Relaxed structures from a DFT study of one Mn atom on free-standing monolayer 1H-MoSe2 with O in place of one Se of the upper face

They can include metastable forms and reference structures, such as a clean host or a free molecule. Learned potentials proposed many of the starting structures, and made any amorphous part.

A slab (MnMo27OSe53, net moment 3 μB), relaxed in r2SCAN+rVV10:
82
Lattice="14.8664 8.5831 0 -14.8664 8.5831 0 0 0 17" pbc="T T F"
Se -0.001 0.022 6.175
Se -1.669 2.858 6.359
Se 1.666 2.858 6.359
Se -6.616 5.719 6.413
Se -3.313 5.715 6.405
Se -0.001 5.724 6.389
Se 3.31 5.715 6.405
Se 6.614 5.719 6.413
Se -11.568 8.591 6.366
Se -8.267 8.583 6.411
Se -4.962 8.576 6.417
Se -1.659 8.572 6.413
Se 1.657 8.572 6.413
Se 4.959 8.576 6.417
Se 8.264 8.583 6.411
Se 11.565 8.591 6.366
Se -9.903 11.443 6.4
Se -6.602 11.439 6.415
Se -3.298 11.432 6.409
Se -0.001 11.409 6.394
Se 3.296 11.432 6.409
Se 6.599 11.439 6.415
Se 9.901 11.443 6.4
Se -4.947 14.301 6.4
Se -1.628 14.282 6.393
Se 1.626 14.282 6.393
Se 4.945 14.301 6.4
Mo -1.575 0.918 7.959
Mo 1.573 0.918 7.959
Mo -3.301 3.795 8.048
Mo -0.001 3.791 8.017
Mo 3.298 3.795 8.048
Mo -11.582 6.697 8.036
Mo 11.58 6.697 8.036
Mo -0.001 15.418 7.955
Mo -8.275 6.674 8.065
Mo -4.96 6.665 8.071
Mo -1.655 6.657 8.06
Mo 1.653 6.657 8.06
Mo 4.958 6.665 8.071
Mo 8.272 6.674 8.065
Mo -9.939 9.539 8.052
Mo -6.614 9.532 8.073
Mo -3.31 9.531 8.073
Mo -0.001 9.518 8.07
Mo 3.308 9.531 8.073
Mo 6.612 9.532 8.073
Mo 9.937 9.539 8.052
Mo -8.257 12.392 8.068
Mo -4.944 12.399 8.068
Mo -1.623 12.357 8.051
Mo 1.621 12.357 8.051
Mo 4.942 12.399 8.068
Mo 8.255 12.392 8.068
O -0.001 0.054 9.054
Se -1.616 2.787 9.669
Se 1.613 2.787 9.669
Se -4.945 2.854 9.717
Se 4.942 2.854 9.717
Se -6.62 5.718 9.724
Se -3.3 5.695 9.718
Se -0.001 5.681 9.701
Se 3.297 5.695 9.718
Se 6.618 5.718 9.724
Se -11.658 8.598 9.687
Se -8.288 8.584 9.719
Se -4.962 8.574 9.73
Se -1.657 8.559 9.723
Se 1.655 8.559 9.723
Se 4.959 8.574 9.73
Se 8.286 8.584 9.719
Se 11.656 8.598 9.687
Se -6.602 11.444 9.725
Se -3.29 11.448 9.724
Se -0.001 11.415 9.735
Se 3.288 11.448 9.724
Se 6.6 11.444 9.725
Se -4.926 14.319 9.71
Se 4.924 14.319 9.71
Se -1.617 14.368 9.706
Se 1.615 14.368 9.706
Mn -0.001 16.235 10.825

A slab (MnMo27OSe53, net moment 1 μB), relaxed in r2SCAN+rVV10:
82
Lattice="14.8664 8.5831 0 -14.8664 8.5831 0 0 0 17" pbc="T T F"
Se 0.01 0.007 5.859
Se -1.659 2.841 6.074
Se 1.667 2.86 6.056
Se 4.969 2.87 6.099
Se -9.907 5.719 6.087
Se -6.606 5.718 6.113
Se -3.306 5.706 6.115
Se -0.002 5.728 6.087
Se 3.304 5.722 6.104
Se 6.61 5.732 6.13
Se -11.557 8.598 6.056
Se -8.259 8.585 6.104
Se -4.955 8.578 6.127
Se -1.657 8.58 6.122
Se 1.648 8.588 6.113
Se 4.951 8.587 6.127
Se 8.255 8.586 6.129
Se 11.571 8.575 6.139
Se -6.598 11.442 6.13
Se -3.304 11.441 6.13
Se -0.017 11.447 6.123
Se 6.601 11.442 6.121
Se 9.904 11.429 6.122
Se 3.288 11.451 6.115
Se -1.655 14.318 6.139
Se 1.631 14.31 6.074
Se 9.913 5.724 6.161
Mo -1.497 0.906 7.677
Mo 1.567 0.905 7.651
Mo 0.004 3.797 7.718
Mo 3.3 3.798 7.746
Mo -11.576 6.689 7.718
Mo -9.928 9.543 7.746
Mo 0.036 15.418 7.677
Mo -6.611 3.817 7.774
Mo -3.291 3.787 7.764
Mo 6.606 3.815 7.779
Mo -8.269 6.677 7.759
Mo -4.955 6.663 7.775
Mo -1.649 6.659 7.764
Mo 1.647 6.668 7.759
Mo 4.941 6.671 7.777
Mo 8.24 6.703 7.796
Mo 11.564 6.677 7.816
Mo -6.619 9.528 7.777
Mo -3.303 9.533 7.788
Mo 0 9.533 7.775
Mo 3.293 9.544 7.775
Mo 6.604 9.54 7.787
Mo 9.895 9.535 7.786
Mo -4.942 12.369 7.797
Mo -1.662 12.386 7.787
Mo 1.634 12.424 7.765
Mo 4.942 12.41 7.764
O 0.045 0.026 8.699
Se -1.591 2.795 9.38
Se 1.621 2.781 9.363
Se -4.952 2.867 9.429
Se 4.935 2.85 9.415
Se -9.942 5.745 9.404
Se -6.62 5.725 9.426
Se -3.293 5.695 9.423
Se 0.004 5.685 9.404
Se 3.283 5.695 9.418
Se 6.583 5.721 9.44
Se -11.648 8.598 9.364
Se -8.293 8.58 9.418
Se -4.963 8.568 9.434
Se -1.646 8.562 9.431
Se 1.648 8.572 9.427
Se 4.938 8.585 9.434
Se 11.665 8.658 9.421
Se -6.621 11.425 9.44
Se 0.007 11.445 9.43
Se 3.286 11.468 9.423
Se 6.591 11.461 9.43
Se -1.534 14.357 9.424
Se 1.624 14.392 9.381
Se 9.871 5.7 9.461
Se 8.25 8.602 9.461
Se -3.293 11.428 9.461
Mn 11.603 6.698 11.141

A slab (MnMo27OSe53, net moment 3 μB), relaxed in r2SCAN+rVV10:
82
Lattice="14.8664 8.5831 0 -14.8664 8.5831 0 0 0 17" pbc="T T F"
Se -14.834 8.587 6.175
Se -4.973 2.894 6.393
Se -1.672 2.865 6.393
Se 1.67 2.868 6.368
Se 4.971 2.885 6.4
Se -9.896 5.736 6.388
Se -6.601 5.748 6.412
Se -3.304 5.738 6.407
Se 0.005 5.73 6.4
Se 3.313 5.732 6.411
Se 6.619 5.746 6.415
Se 9.926 5.747 6.4
Se -11.544 8.613 6.359
Se -8.248 8.609 6.405
Se -4.947 8.606 6.417
Se -1.647 8.594 6.415
Se 1.658 8.593 6.413
Se 4.959 8.597 6.416
Se 8.265 8.61 6.407
Se 11.569 8.632 6.393
Se -6.594 11.468 6.413
Se -3.288 11.465 6.411
Se 0.007 11.452 6.399
Se 3.306 11.456 6.404
Se 6.607 11.459 6.412
Se -1.63 14.319 6.367
Se 1.654 14.308 6.359
Mo -1.5 0.887 7.956
Mo -3.342 3.825 8.05
Mo 0.022 3.803 8.037
Mo -11.57 6.702 8.017
Mo -13.272 9.501 7.959
Mo -9.917 9.558 8.048
Mo 9.903 9.598 8.05
Mo 1.649 12.426 8.048
Mo -3.264 15.279 8.037
Mo 0.021 15.359 7.959
Mo -6.611 3.839 8.069
Mo 3.305 3.806 8.053
Mo 6.617 3.835 8.067
Mo -8.262 6.702 8.059
Mo -4.945 6.698 8.072
Mo -1.644 6.679 8.068
Mo 1.656 6.679 8.065
Mo 4.961 6.689 8.072
Mo 8.28 6.702 8.067
Mo -6.602 9.56 8.071
Mo -3.293 9.559 8.072
Mo 0.006 9.552 8.067
Mo 3.305 9.554 8.07
Mo 6.613 9.55 8.072
Mo -4.937 12.426 8.064
Mo -1.624 12.434 8.052
Mo 4.951 12.42 8.059
O -14.806 8.57 9.056
Se -1.603 2.812 9.706
Se 1.63 2.786 9.687
Se -4.967 2.89 9.733
Se 4.956 2.87 9.717
Se -3.295 5.722 9.724
Se 0.009 5.704 9.71
Se 3.304 5.713 9.719
Se 6.624 5.743 9.725
Se -9.933 5.757 9.701
Se -6.613 5.752 9.722
Se 9.95 5.757 9.71
Se -11.632 8.602 9.669
Se -8.272 8.607 9.717
Se -4.948 8.607 9.73
Se -1.643 8.592 9.725
Se 1.655 8.59 9.724
Se 4.958 8.599 9.729
Se 8.283 8.609 9.724
Se 11.648 8.598 9.706
Se -6.592 11.471 9.724
Se -3.277 11.482 9.719
Se 0.012 11.473 9.717
Se 3.295 11.477 9.717
Se 6.598 11.468 9.722
Se -1.579 14.395 9.686
Se 1.619 14.389 9.669
Mn -0.795 0.479 10.825

A slab (MnMo27OSe53, net moment 1 μB), relaxed in r2SCAN+rVV10:
82
Lattice="14.8664 8.5831 0 -14.8664 8.5831 0 0 0 17" pbc="T T F"
Mn 0.001 15.162 5.911
Se -0.003 0.134 7.386
Se -4.974 2.876 7.747
Se -1.682 2.897 7.692
Se 1.679 2.897 7.692
Se 4.971 2.876 7.747
Se -9.896 5.719 7.731
Se -0.001 5.737 7.742
Se 9.895 5.719 7.731
Se -11.548 8.619 7.677
Se 11.545 8.62 7.677
Se -3.32 11.412 7.74
Se -0.001 11.376 7.72
Se 3.318 11.411 7.74
Se -1.68 14.249 7.675
Se 1.681 14.246 7.673
Se -6.612 5.724 7.769
Se -3.317 5.728 7.762
Se 3.315 5.728 7.762
Se 6.61 5.723 7.769
Se -8.256 8.587 7.758
Se -4.966 8.574 7.774
Se -1.665 8.564 7.768
Se 1.663 8.564 7.768
Se 4.964 8.573 7.774
Se 8.254 8.587 7.758
Se -6.606 11.44 7.768
Se 6.604 11.44 7.768
Mo 0 15.463 9.196
Mo -1.566 0.929 9.259
Mo 1.563 0.928 9.257
Mo -11.579 6.712 9.334
Mo 11.577 6.714 9.335
Mo -3.306 3.805 9.397
Mo -0.001 3.797 9.355
Mo 3.304 3.804 9.397
Mo -8.275 6.679 9.413
Mo -4.962 6.669 9.432
Mo -1.657 6.658 9.418
Mo 1.654 6.658 9.418
Mo 4.96 6.669 9.432
Mo 8.273 6.679 9.413
Mo -9.935 9.546 9.388
Mo -6.615 9.535 9.428
Mo -3.315 9.532 9.425
Mo -0.001 9.514 9.415
Mo 3.313 9.531 9.425
Mo 6.613 9.535 9.428
Mo 9.932 9.546 9.389
Mo -1.635 12.334 9.377
Mo 1.633 12.333 9.376
Mo -8.255 12.398 9.422
Mo -4.938 12.403 9.405
Mo 4.936 12.403 9.405
Mo 8.253 12.398 9.422
O -0.002 0.049 10.248
Se -1.551 14.385 10.92
Se 1.549 14.384 10.919
Se -1.615 2.772 10.998
Se 1.612 2.772 10.997
Se -11.681 8.598 10.986
Se 11.678 8.599 10.987
Se -4.894 14.335 11.039
Se 4.893 14.335 11.038
Se -6.629 5.722 11.082
Se -3.3 5.694 11.077
Se -0.001 5.674 11.055
Se 3.298 5.694 11.077
Se 6.627 5.722 11.082
Se -8.299 8.588 11.067
Se -4.964 8.58 11.089
Se -1.655 8.566 11.076
Se 1.653 8.566 11.076
Se 4.962 8.579 11.089
Se 8.296 8.588 11.068
Se -9.925 11.433 11.064
Se -0.001 11.437 11.059
Se 9.923 11.434 11.064
Se -6.593 11.454 11.074
Se -3.284 11.458 11.068
Se 3.282 11.457 11.069
Se 6.591 11.454 11.074

A slab (MnMo27OSe53, net moment 3 μB), relaxed in r2SCAN+rVV10:
82
Lattice="14.8664 8.5831 0 -14.8664 8.5831 0 0 0 17" pbc="T T F"
Mn -0.005 2.09 5.867
Se -0.001 17.129 7.472
Se -1.7 2.855 7.743
Se 1.699 2.857 7.741
Se -11.542 8.582 7.74
Se 11.543 8.584 7.747
Se -1.645 14.275 7.747
Se 1.644 14.275 7.746
Se -6.614 5.729 7.817
Se -3.324 5.732 7.802
Se -0.002 5.74 7.767
Se 3.32 5.732 7.802
Se 6.611 5.728 7.818
Se -8.253 8.585 7.806
Se -4.959 8.588 7.823
Se -1.658 8.584 7.813
Se 1.655 8.583 7.813
Se 4.957 8.586 7.823
Se 8.252 8.585 7.808
Se -6.599 11.443 7.818
Se -3.304 11.439 7.811
Se -0.001 11.426 7.797
Se 3.302 11.437 7.809
Se 6.597 11.441 7.818
Se -9.877 11.45 7.792
Se 9.874 11.451 7.791
Se -4.963 14.298 7.793
Se 4.963 14.296 7.79
Mo -13.3 9.46 9.312
Mo 13.306 9.459 9.318
Mo 0 15.341 9.329
Mo -3.335 3.808 9.443
Mo 0.002 3.797 9.379
Mo 3.326 3.805 9.441
Mo -9.925 9.542 9.439
Mo 9.919 9.546 9.441
Mo -1.637 12.408 9.446
Mo 1.638 12.406 9.445
Mo -3.274 15.26 9.408
Mo 3.276 15.262 9.404
Mo 6.612 3.816 9.469
Mo -8.272 6.682 9.464
Mo -4.958 6.676 9.473
Mo -1.651 6.66 9.451
Mo 1.647 6.66 9.451
Mo 4.956 6.674 9.474
Mo 8.269 6.682 9.465
Mo -6.614 9.538 9.477
Mo -3.302 9.539 9.476
Mo -0.001 9.532 9.467
Mo 3.3 9.538 9.475
Mo 6.611 9.536 9.478
Mo -4.947 12.406 9.467
Mo 4.943 12.404 9.465
Mo 8.251 12.401 9.469
O 0.004 17.151 10.294
Se -1.616 2.767 11.022
Se 1.612 2.764 11.022
Se -11.667 8.594 11.041
Se 11.664 8.597 11.043
Se -6.621 5.728 11.125
Se -3.298 5.697 11.114
Se -0.002 5.662 11.083
Se 3.294 5.694 11.114
Se 6.617 5.726 11.126
Se 9.953 5.746 11.102
Se -8.292 8.589 11.119
Se -4.957 8.584 11.133
Se -1.649 8.566 11.121
Se 1.646 8.565 11.121
Se 4.954 8.582 11.133
Se 8.289 8.589 11.121
Se -9.921 11.433 11.112
Se 9.916 11.435 11.114
Se -6.6 11.453 11.129
Se -3.284 11.465 11.121
Se 0 11.455 11.113
Se 3.283 11.464 11.121
Se 6.596 11.452 11.128
Se 4.912 14.328 11.1
Se -1.587 14.383 11.056
Se 1.588 14.381 11.053

A slab (MnMo27OSe53, net moment 1 μB), relaxed in r2SCAN+rVV10:
82
Lattice="14.8664 8.5831 0 -14.8664 8.5831 0 0 0 17" pbc="T T F"
Se 4.984 2.889 6.548
Se 1.677 2.958 6.518
Se -11.476 8.574 6.518
Se 0.045 0.037 6.608
Se -1.647 2.806 6.637
Se -4.944 2.877 6.612
Se -9.923 5.734 6.605
Se -6.597 5.725 6.602
Se -3.288 5.697 6.62
Se -0.005 5.723 6.605
Se 9.894 5.724 6.56
Se 3.313 5.773 6.567
Se 6.603 5.753 6.563
Se -8.22 8.583 6.566
Se -4.932 8.568 6.59
Se -1.639 8.582 6.605
Se 1.649 8.608 6.603
Se 4.943 8.629 6.591
Se 8.247 8.61 6.581
Se 11.556 8.598 6.591
Se -6.593 11.443 6.563
Se -3.296 11.439 6.581
Se 0.01 11.464 6.613
Se 3.279 11.488 6.622
Se 6.602 11.473 6.605
Se -1.652 14.31 6.591
Se 1.596 14.355 6.639
Mo 1.791 1.045 8.103
Mo 6.624 3.836 8.213
Mo 3.341 3.859 8.203
Mo -8.254 6.691 8.249
Mo 1.658 6.69 8.25
Mo 4.958 6.709 8.234
Mo 8.252 6.69 8.226
Mo 11.529 6.668 8.229
Mo -6.587 9.54 8.233
Mo -9.863 9.564 8.203
Mo -4.957 12.402 8.226
Mo -6.605 3.826 8.266
Mo -3.286 3.79 8.287
Mo 0.017 3.807 8.254
Mo -11.57 6.712 8.254
Mo -4.944 6.671 8.263
Mo -1.646 6.677 8.268
Mo 13.208 9.439 8.28
Mo -3.297 9.537 8.251
Mo 9.892 9.543 8.252
Mo 0.001 9.551 8.267
Mo 3.295 9.567 8.264
Mo 6.6 9.56 8.251
Mo -1.665 12.397 8.253
Mo 1.629 12.444 8.289
Mo 4.949 12.42 8.269
Mo -0.098 15.321 8.282
O 14.334 8.29 9.587
Se -1.603 2.784 9.931
Se 1.688 2.889 9.904
Se 4.986 2.89 9.865
Se -6.609 5.736 9.918
Se -3.292 5.712 9.929
Se 0.011 5.721 9.91
Se 3.321 5.741 9.892
Se 6.609 5.737 9.882
Se 9.887 5.72 9.888
Se -9.915 5.75 9.91
Se -11.527 8.618 9.905
Se -8.242 8.607 9.891
Se -4.949 8.588 9.908
Se -1.651 8.591 9.92
Se 1.653 8.592 9.919
Se 4.953 8.604 9.909
Se 8.243 8.585 9.902
Se 11.51 8.555 9.91
Se -3.321 11.447 9.902
Se 9.908 11.439 9.927
Se -6.604 11.456 9.882
Se -0.017 11.462 9.928
Se 3.291 11.477 9.93
Se 6.604 11.459 9.92
Se -1.713 14.292 9.911
Se 1.599 14.406 9.932
Mn 0.874 0.509 10.482

A slab (MnMo27OSe53, net moment 1 μB), relaxed in r2SCAN+rVV10:
82
Lattice="14.8664 8.5831 0 -14.8664 8.5831 0 0 0 17" pbc="T T F"
Mn 1.725 1.008 5.91
Se 14.739 8.522 7.385
Se -1.703 2.862 7.677
Se 1.675 2.921 7.673
Se 5.002 2.9 7.721
Se -0.017 5.743 7.732
Se 9.886 5.72 7.742
Se 3.313 5.757 7.74
Se -11.51 8.591 7.674
Se -8.235 8.591 7.74
Se 11.506 8.595 7.692
Se -0.016 11.427 7.748
Se 9.878 11.457 7.747
Se -1.68 14.268 7.692
Se 1.617 14.278 7.677
Se 4.955 14.298 7.732
Se -6.617 5.731 7.768
Se -3.321 5.729 7.759
Se 6.606 5.747 7.768
Se -4.954 8.585 7.775
Se -1.663 8.585 7.77
Se 1.645 8.588 7.768
Se 4.947 8.602 7.775
Se 8.236 8.596 7.762
Se -6.596 11.448 7.768
Se -3.314 11.436 7.762
Se 3.291 11.444 7.759
Se 6.593 11.451 7.77
Mo 1.464 0.858 9.197
Mo -0.036 3.789 9.334
Mo 13.269 9.479 9.258
Mo 3.252 15.258 9.335
Mo -0.033 15.352 9.258
Mo -6.622 3.824 9.423
Mo -3.312 3.796 9.389
Mo 3.355 3.836 9.377
Mo 6.615 3.831 9.415
Mo -8.284 6.694 9.406
Mo -4.963 6.676 9.428
Mo -1.659 6.667 9.413
Mo 1.645 6.663 9.405
Mo 4.943 6.692 9.426
Mo 8.261 6.693 9.419
Mo 11.566 6.69 9.356
Mo -6.61 9.536 9.426
Mo -3.307 9.54 9.433
Mo -0.009 9.538 9.423
Mo 3.29 9.548 9.428
Mo 9.908 9.548 9.398
Mo -9.877 9.589 9.377
Mo 6.599 9.55 9.433
Mo -4.95 12.409 9.419
Mo -1.654 12.407 9.398
Mo 1.621 12.418 9.389
Mo 4.934 12.414 9.413
O 14.813 8.565 10.247
Se 1.622 2.739 10.92
Se -11.694 8.636 10.92
Se -1.618 2.758 10.987
Se -0.007 5.659 11.039
Se -9.979 5.766 11.039
Se 11.648 8.6 10.998
Se -1.605 14.388 10.998
Se 1.569 14.404 10.987
Se -4.951 2.86 11.065
Se 4.949 2.869 11.059
Se -6.635 5.736 11.075
Se -3.301 5.692 11.068
Se 3.29 5.702 11.069
Se 6.609 5.738 11.077
Se 9.941 5.751 11.056
Se -8.293 8.599 11.069
Se -4.961 8.584 11.09
Se -1.653 8.571 11.082
Se 1.64 8.57 11.075
Se 4.943 8.596 11.089
Se 8.275 8.598 11.078
Se -6.603 11.456 11.077
Se -3.293 11.468 11.078
Se -0.009 11.466 11.065
Se 3.269 11.48 11.068
Se 6.586 11.467 11.082

A slab (MnMo27OSe53, net moment 3 μB), relaxed in r2SCAN+rVV10:
82
Lattice="14.8664 8.5831 0 -14.8664 8.5831 0 0 0 17" pbc="T T F"
Se 14.773 8.53 6.616
Se 1.606 3.199 6.74
Se -11.293 8.375 6.74
Se 4.97 2.87 6.908
Se 6.605 5.744 6.928
Se 9.895 5.713 6.912
Se 3.317 5.803 6.945
Se -8.183 8.556 6.945
Se 8.245 8.597 6.947
Se 11.516 8.594 6.88
Se -6.59 11.433 6.928
Se -3.3 11.426 6.947
Se -1.666 14.26 6.88
Se -4.956 2.876 6.97
Se -1.657 2.868 6.959
Se -6.587 5.711 6.983
Se -3.298 5.718 6.991
Se -0.033 5.775 6.992
Se -4.925 8.564 6.974
Se -1.646 8.591 6.986
Se 1.652 8.607 6.983
Se 4.954 8.62 6.974
Se 0.012 11.437 6.97
Se 6.616 11.447 6.986
Se 3.303 11.452 6.991
Se 1.654 14.298 6.959
Se 4.984 14.251 6.992
Mn 1.813 1.047 7.402
Mo 11.565 6.677 8.541
Mo 13.205 9.467 8.502
Mo -0.066 15.287 8.502
Mo -6.598 3.81 8.645
Mo -3.296 3.796 8.636
Mo -0.01 3.84 8.625
Mo 6.62 3.823 8.567
Mo 3.309 3.861 8.55
Mo -8.237 6.665 8.633
Mo -4.944 6.667 8.647
Mo 1.653 6.702 8.633
Mo 4.971 6.702 8.61
Mo 8.263 6.679 8.588
Mo -9.868 9.519 8.55
Mo -6.578 9.538 8.61
Mo -3.296 9.544 8.634
Mo 0 9.548 8.645
Mo 6.617 9.541 8.634
Mo 9.911 9.529 8.597
Mo 3.301 9.552 8.647
Mo -4.951 12.401 8.588
Mo -1.659 12.403 8.597
Mo 1.639 12.414 8.636
Mo 3.32 15.238 8.625
Mo -1.663 6.696 8.656
Mo 4.967 12.379 8.656
Mo 1.405 0.812 9.363
O 14.624 8.444 9.566
Se -1.624 2.76 10.239
Se 4.955 2.861 10.185
Se 6.624 5.715 10.248
Se 9.932 5.735 10.228
Se 11.601 8.566 10.218
Se -6.606 11.463 10.248
Se -1.648 14.348 10.218
Se 1.578 14.38 10.239
Se -6.598 5.718 10.306
Se -3.298 5.699 10.308
Se -0.008 5.737 10.292
Se 3.33 5.731 10.254
Se -8.238 8.602 10.254
Se -4.947 8.591 10.291
Se -1.655 8.604 10.31
Se 1.653 8.594 10.306
Se 4.966 8.587 10.291
Se 8.28 8.567 10.268
Se 6.624 11.432 10.31
Se 9.924 11.416 10.285
Se -3.308 11.471 10.268
Se -0.019 11.47 10.285
Se 3.286 11.462 10.308
Se 4.964 14.291 10.292
Se 1.69 3.024 10.384
Se -11.403 8.536 10.384

A slab (MnMo27OSe53, net moment 1 μB), relaxed in r2SCAN+rVV10:
82
Lattice="14.8664 8.5831 0 -14.8664 8.5831 0 0 0 17" pbc="T T F"
Se -14.171 8.982 6.221
Mn 13.686 7.903 6.711
Se -1.676 2.84 7.34
Se 1.72 2.968 7.315
Se -11.436 8.59 7.315
Se 11.439 8.619 7.304
Se -1.683 14.182 7.304
Se 1.621 14.296 7.34
Se -4.991 2.88 7.427
Se 4.992 2.883 7.424
Se -6.609 5.721 7.449
Se -3.313 5.714 7.435
Se 3.319 5.747 7.437
Se 9.876 5.703 7.417
Se -0.004 5.754 7.394
Se -8.23 8.585 7.437
Se 1.65 8.583 7.448
Se 8.211 8.586 7.444
Se -3.326 11.403 7.444
Se -0.002 11.405 7.427
Se 3.292 11.441 7.435
Se 4.98 14.287 7.394
Se 6.599 5.727 7.461
Se -4.959 8.57 7.465
Se -1.663 8.574 7.451
Se 4.941 8.588 7.465
Se -6.608 11.435 7.461
Se 6.593 11.44 7.451
Mo 1.594 0.92 8.758
Mo 13.238 9.461 8.916
Mo -0.054 15.318 8.915
Mo 0.003 3.79 8.976
Mo -11.583 6.691 8.976
Mo 11.577 6.685 9.001
Mo -3.297 3.782 9.062
Mo 3.317 3.815 9.064
Mo 6.612 3.818 9.116
Mo -8.272 6.678 9.09
Mo -4.956 6.658 9.113
Mo -1.653 6.654 9.089
Mo 1.647 6.664 9.09
Mo 4.949 6.679 9.122
Mo 8.259 6.683 9.102
Mo -9.904 9.549 9.065
Mo -6.608 9.531 9.122
Mo -3.307 9.522 9.119
Mo -0.006 9.525 9.105
Mo 3.288 9.546 9.113
Mo 6.592 9.542 9.119
Mo 9.888 9.545 9.072
Mo -4.95 12.395 9.102
Mo -1.657 12.375 9.072
Mo 1.626 12.42 9.062
Mo 4.936 12.408 9.09
Mo 8.245 12.399 9.105
O -0.002 -0.001 9.715
Se 1.598 2.712 10.585
Se -11.719 8.612 10.585
Se -1.585 2.755 10.654
Se 4.934 2.849 10.749
Se 0 5.644 10.709
Se -3.288 5.672 10.747
Se -9.979 5.763 10.709
Se 9.964 5.753 10.718
Se 11.648 8.591 10.653
Se 9.925 11.434 10.74
Se -0.002 11.462 10.739
Se 3.267 11.484 10.747
Se -1.603 14.376 10.652
Se 1.593 14.417 10.654
Se -6.628 5.721 10.763
Se 3.282 5.691 10.756
Se 6.614 5.728 10.774
Se -8.298 8.581 10.757
Se -4.957 8.564 10.779
Se -1.649 8.554 10.765
Se 1.64 8.566 10.763
Se 4.937 8.592 10.779
Se 8.273 8.593 10.763
Se -6.599 11.448 10.774
Se -3.289 11.452 10.762
Se 6.583 11.462 10.765

A slab (MnMo27OSe53, net moment 3 μB), relaxed in r2SCAN+rVV10:
82
Lattice="14.8664 8.5831 0 -14.8664 8.5831 0 0 0 17" pbc="T T F"
Se 14.843 8.57 6.174
Se 1.683 2.849 6.393
Se -4.962 2.868 6.399
Se -1.659 2.852 6.366
Se 4.984 2.878 6.394
Se -9.916 5.731 6.4
Se -6.61 5.73 6.415
Se -3.303 5.715 6.411
Se 0.005 5.714 6.4
Se 3.315 5.721 6.408
Se 6.611 5.732 6.413
Se 9.906 5.72 6.388
Se -11.559 8.616 6.393
Se -8.255 8.594 6.408
Se -4.95 8.581 6.417
Se -1.648 8.576 6.412
Se 1.657 8.578 6.415
Se 4.956 8.59 6.416
Se 8.258 8.592 6.404
Se 11.554 8.597 6.359
Se -6.597 11.443 6.413
Se -3.297 11.439 6.404
Se 0.003 11.436 6.399
Se 3.297 11.449 6.411
Se 6.603 11.452 6.413
Se -1.645 14.291 6.359
Se 1.64 14.304 6.367
Mo 1.508 0.871 7.955
Mo -0.012 3.787 8.036
Mo 11.58 6.686 8.016
Mo 9.926 9.542 8.048
Mo 13.281 9.485 7.959
Mo -1.64 12.409 8.048
Mo -0.012 15.343 7.959
Mo 3.273 15.264 8.037
Mo -6.607 3.819 8.067
Mo -3.295 3.789 8.052
Mo 3.352 3.809 8.051
Mo 6.621 3.823 8.07
Mo -8.27 6.685 8.068
Mo -4.952 6.672 8.072
Mo -1.646 6.663 8.064
Mo 1.654 6.663 8.067
Mo 4.955 6.682 8.072
Mo 8.272 6.686 8.059
Mo -6.603 9.534 8.073
Mo -3.296 9.538 8.071
Mo 0.003 9.536 8.067
Mo 3.302 9.543 8.072
Mo 6.612 9.544 8.07
Mo -9.892 9.582 8.051
Mo -4.941 12.404 8.059
Mo 1.633 12.419 8.052
Mo 4.947 12.41 8.065
O 14.815 8.554 9.055
Se -1.62 2.771 9.686
Se 1.613 2.797 9.705
Se 4.978 2.875 9.734
Se -9.941 5.741 9.71
Se -6.613 5.727 9.725
Se -3.293 5.696 9.719
Se 0.001 5.688 9.71
Se 3.304 5.706 9.724
Se 6.623 5.737 9.723
Se 9.943 5.741 9.701
Se -11.639 8.582 9.706
Se -8.273 8.592 9.725
Se -4.948 8.582 9.73
Se -1.645 8.574 9.724
Se 1.652 8.576 9.725
Se 4.958 8.591 9.73
Se 8.282 8.591 9.717
Se 11.642 8.586 9.669
Se 9.92 11.436 9.716
Se -6.588 11.451 9.723
Se -3.286 11.461 9.717
Se -0.003 11.457 9.716
Se 3.286 11.467 9.719
Se 6.602 11.455 9.724
Se -1.61 14.373 9.669
Se 1.589 14.379 9.687
Mn 0.803 0.468 10.826
